Relaxed structures from a DFT study of these cases:
- tetrakis(dimethylamido)molybdenum adsorbed on bare C54-TiSi2(001)
- the reaction Mo(NMe2)4 → C8H23MoN4* + H* (by C-H scission; Mo(NMe2)4 = tetrakis(dimethylamido)molybdenum) on bare C54-TiSi2(001)
- the reaction Mo(NMe2)4 → Mo(NMe2)3* + NMe2* (Mo(NMe2)4 = tetrakis(dimethylamido)molybdenum) on bare C54-TiSi2(001)

They can include metastable forms and reference structures, such as a clean host or a free molecule. Learned potentials proposed many of the starting structures, and made any amorphous part.

A slab (C8H24MoN4Si64Ti32), relaxed in r2SCAN+rVV10 with the first 48 atoms held:
133
Lattice="12.5473 0 0 -1.763 12.492 0 0 0 27.5" pbc="T T F"
Si 4.962 0.254 6
Ti 2.242 0.781 6
Si 12.07 1.307 6
Si 9.447 1.816 6
Ti 6.727 2.342 6
Si 4.008 2.869 6
Si 1.384 3.377 6
Ti 11.212 3.904 6
Si 8.493 4.43 6
Si 5.869 4.939 6
Ti 3.15 5.465 6
Si 0.43 5.992 6
Si 10.354 6.5 6
Ti 7.634 7.027 6
Si 4.915 7.553 6
Si 2.292 8.062 6
Ti -0.428 8.588 6
Si 9.4 9.115 6
Si 6.776 9.623 6
Ti 4.057 10.15 6
Si 1.338 10.676 6
Si -1.286 11.184 6
Ti 8.542 11.711 6
Si 5.822 12.238 6
Ti 0 0 8.127
Si 9.828 0.527 8.127
Si 7.204 1.035 8.127
Ti 4.485 1.562 8.127
Si 1.765 2.088 8.127
Si 11.689 2.596 8.127
Ti 8.97 3.123 8.127
Si 6.25 3.65 8.127
Si 3.627 4.158 8.127
Ti 0.907 4.684 8.127
Si 10.735 5.211 8.127
Si 8.112 5.719 8.127
Ti 5.392 6.246 8.127
Si 2.673 6.773 8.127
Si 0.049 7.281 8.127
Ti 9.877 7.808 8.127
Si 7.158 8.334 8.127
Si 4.534 8.842 8.127
Ti 1.814 9.369 8.127
Si -0.905 9.896 8.127
Si 9.019 10.404 8.127
Ti 6.299 10.93 8.127
Si 3.58 11.457 8.127
Si 0.956 11.965 8.127
Ti 6.267 0.003 10.233
Si 0.897 1.062 10.244
Ti 2.699 3.124 10.241
Si 6.29 7.304 10.231
Si 7.25 11.929 10.25
Si 3.533 0.576 10.28
Ti 10.746 1.561 10.323
Si 8.04 2.072 10.273
Si 5.429 2.557 10.291
Si -0.025 3.668 10.255
Si 9.88 4.189 10.277
Si 4.48 5.178 10.259
Si 1.855 5.666 10.289
Ti -0.877 6.247 10.278
Si 8.947 6.832 10.337
Ti 3.611 7.807 10.331
Si 0.922 8.308 10.25
Si 10.807 8.84 10.308
Ti 8.094 9.367 10.281
Si 5.368 9.952 10.288
Si 2.726 10.44 10.251
Ti 0.041 10.933 10.319
Si 9.883 11.414 10.289
Ti 7.185 4.655 10.399
Si -0.406 4.854 12.338
Si 6.699 6.236 12.308
Si 0.624 9.452 12.332
Si 7.476 10.663 12.348
Si -0.463 12.458 12.335
Si 11.285 0.11 12.383
Ti 8.593 0.738 12.362
Si 5.925 1.224 12.422
Ti 0.373 2.359 12.383
Si 10.139 3.011 12.381
Ti 4.92 3.841 12.41
Si 2.213 4.333 12.435
Ti 9.415 5.534 12.437
Si 4.138 6.307 12.376
Ti 1.471 7.007 12.397
Si 11.299 7.53 12.402
Ti 5.719 8.595 12.376
Si 3.126 9.337 12.386
Ti 2.226 11.779 12.369
Si 3.089 1.917 12.452
Ti 10.344 10.085 12.532
Si 4.913 11.311 12.466
Si 7.658 3.186 12.616
Si 8.487 8.156 12.564
H 5.738 4.759 14.267
H 0.531 6.309 14.32
N 7.469 3.555 14.394
Mo 10.171 7.904 14.496
H 5.411 3.004 14.662
N 10.321 10.039 14.662
C 6.114 3.86 14.797
H 1.224 7.9 14.879
H -0.114 10.071 14.899
H 9.078 2.371 15.047
H 8.244 10.331 14.952
H 7.481 1.596 15.239
C 0.598 7.03 15.158
H -0.936 11.606 15.243
C 8.029 2.554 15.295
C -1.007 10.515 15.34
H 6.839 6.659 15.392
C 9.191 10.605 15.412
H 9.262 11.702 15.423
H 7.27 8.376 15.505
N -0.735 7.422 15.565
N 8.887 7.062 15.757
H 6.053 4.13 15.858
C 7.483 7.387 15.909
H 8.546 4.992 15.962
H 1.13 6.5 15.956
H 7.977 2.901 16.334
H 10.211 5.507 16.276
C 9.165 5.783 16.4
H -1.031 10.271 16.409
H 9.199 10.247 16.452
H 7.208 7.375 16.973
C -0.739 7.679 17.002
H 10.831 8.043 17.323
H 0.019 8.424 17.281
H 8.938 5.845 17.474
H -0.514 6.762 17.564
